Relaxed point defects in Zr5Al3N (P63/mcm)

Each is one defect in a periodic cell, named by the atoms that it adds and removes. Nearby atoms may have rearranged, and its site needn't be the most stable one. Unless it was free, the lattice is the bulk crystal's, which may come from another functional.

One Al vacancy (Al17N6Zr30), relaxed in r2SCAN:
53
Lattice="8.2281 0 -5.6442 -4.114 7.1257 -5.6442 4.114 7.1257 5.6442" pbc="T T T"
N 4.09 7.126 -8.469
Al 6.571 2.902 -7.178
Al 6.571 11.35 -7.178
Zr 5.015 5.529 -7.058
Al -0.821 7.126 -7.128
Zr 2.292 7.126 -7.081
Zr 5.015 8.722 -7.058
Zr 0.004 4.874 -5.56
N 4.038 7.126 -5.63
Zr 0.004 9.377 -5.56
Al 5.756 4.269 -4.265
Al 5.756 9.983 -4.265
Zr 7.286 1.609 -4.245
Al 1.718 2.888 -4.244
Zr 3.211 5.506 -4.211
Zr -2.365 7.126 -4.249
Zr 5.921 7.126 -4.243
Al 9.005 7.126 -4.248
Zr 3.211 8.745 -4.211
Al 1.718 11.364 -4.244
Zr 7.286 12.643 -4.245
Zr 0.056 4.862 -2.898
Zr 0.056 9.39 -2.898
Zr 4.183 2.397 -2.76
Zr 8.158 4.728 -2.829
N 4.053 7.126 -2.819
Zr 8.158 9.523 -2.829
Zr 4.183 11.854 -2.76
Zr 0.907 1.596 -1.42
Al 2.476 4.232 -1.387
Zr 5.045 5.533 -1.408
Al -0.842 7.126 -1.37
Zr 2.307 7.126 -1.355
Al 7.421 7.126 -1.449
Zr 10.497 7.126 -1.413
Zr 5.045 8.719 -1.408
Al 2.476 10.02 -1.387
Zr 0.907 12.655 -1.42
Al 6.581 2.892 -1.275
Al 6.581 11.36 -1.275
Zr -0.024 4.739 -0.06
Zr -0.024 9.513 -0.06
Zr 8.311 4.807 -0.007
N 4.131 7.126 0.008
N 12.316 7.126 -0.009
Zr 8.311 9.444 -0.007
Al 1.648 2.892 1.418
Zr 3.209 5.533 1.412
Zr 5.96 7.126 1.412
Zr 3.209 8.718 1.412
Al 1.648 11.359 1.418
Al 9.021 7.126 1.483
N 4.113 7.126 2.816
